Relaxed crystal structures

Hf6P2N (C2/m), relaxed in r2SCAN:
{"group": "C2/m", "cell": {"a": 10.76, "b": 3.425, "c": 8.307, "beta": 91.04}, "sites": [["Hf", "4i", 0.0604, 0, 0.7465], ["Hf", "4i", 0.3595, 0, 0.5573], ["Hf", "4i", 0.3647, 0, 0.9503], ["P", "4i", 0.2501, 0, 0.2497], ["N", "2a", 0, 0, 0]]}

Hf2Zr3N (R-3m), relaxed in r2SCAN:
{"group": "R-3m", "cell": {"a": 3.214, "c": 39.229}, "sites": [["Hf", "6c", 0, 0, 0.3661], ["Zr", "6c", 0, 0, 0.2335], ["Zr", "3b", 0, 0, 0.5], ["N", "3a", 0, 0, 0]]}

Hf2Zr3N (P63/mmc), relaxed in r2SCAN:
{"group": "P6_3/mmc", "cell": {"a": 3.215, "c": 26.029}, "sites": [["Hf", "4f", "1/3", "2/3", 0.0497], ["Zr", "4f", "1/3", "2/3", 0.6498], ["Zr", "2c", "1/3", "2/3", 0.25], ["N", "2a", 0, 0, 0]]}

Hf5Sn3N (P63/mcm), relaxed in PBEsol:
{"group": "P6_3/mcm", "cell": {"a": 8.29, "c": 5.656}, "sites": [["Hf", "4d", "1/3", "2/3", 0], ["Hf", "6g", 0.2212, 0, 0.25], ["Sn", "6g", 0.595, 0, 0.25], ["N", "2b", 0, 0, 0]]}

Hf3Zr5N (P3m1), relaxed in r2SCAN:
{"group": "P3m1", "cell": {"a": 6.489, "c": 5.167}, "sites": [["Hf", "3d", 0.1643, 0.8357, 0.245], ["Zr", "3d", 0.8364, 0.1636, 0.7503], ["Zr", "1c", "2/3", "1/3", 0.2627], ["Zr", "1b", "1/3", "2/3", 0.7326], ["N", "1a", 0, 0, 0.0067]]}

Hf3Zr3N (R3), relaxed in PBEsol:
{"group": "R3", "cell": {"a": 5.544, "c": 15.322}, "sites": [["Hf", "9b", 0.3271, 0, 0.0837], ["Zr", "9b", 0.6735, 0.0001, 0.9148], ["N", "3a", 0, 0, 0.0016]]}

Hf3Zr3N (P31m), relaxed in PBEsol:
{"group": "P31m", "cell": {"a": 5.563, "c": 5.095}, "sites": [["Hf", "3c", 0.3276, 0, 0.251], ["Zr", "3c", 0.6728, 0, 0.7492], ["N", "1a", 0, 0, 0.0074]]}

Hf4Zr2N (C2/m), relaxed in r2SCAN:
{"group": "C2/m", "cell": {"a": 5.643, "b": 9.646, "c": 5.146, "beta": 89.52}, "sites": [["Zr", "4i", 0.3266, 0, 0.2538], ["Hf", "8j", 0.8421, 0.1651, 0.2514], ["N", "2a", 0, 0, 0]]}

Hf3Zr3N (R-3), relaxed in PBEsol:
{"group": "R-3", "cell": {"a": 5.553, "c": 30.617}, "sites": [["Hf", "18f", 0.3271, -0.0002, 0.1262], ["Zr", "18f", 0.673, 0.0002, 0.0422], ["N", "6c", 0, 0, 0.085]]}

Hf3Zr3N (P31m), relaxed in r2SCAN:
{"group": "P31m", "cell": {"a": 5.623, "c": 5.161}, "sites": [["Hf", "3c", 0.3263, 0, 0.251], ["Zr", "3c", 0.6738, 0, 0.7482], ["N", "1a", 0, 0, 0.0084]]}

Hf12Zr3N2 (P-1), relaxed in r2SCAN:
{"group": "P-1", "cell": {"a": 5.573, "b": 5.575, "c": 12.965, "alpha": 85.96, "beta": 98.22, "gamma": 120.02}, "sites": [["Hf", "2i", 0.6925, 0.6674, 0.0973], ["Hf", "2i", 0.3655, 0.9931, 0.0975], ["Hf", "2i", 0.0396, 0.3398, 0.0974], ["Hf", "2i", 0.1069, 0.6671, 0.2999], ["Hf", "2i", 0.4335, 0.3403, 0.2996], ["Hf", "2i", 0.7598, 0.9937, 0.2998], ["Zr", "1f", 0.5, 0, 0.5], ["Zr", "2i", 0.1707, 0.3354, 0.5002], ["N", "2i", 0.3998, 0.6671, 0.1994]]}
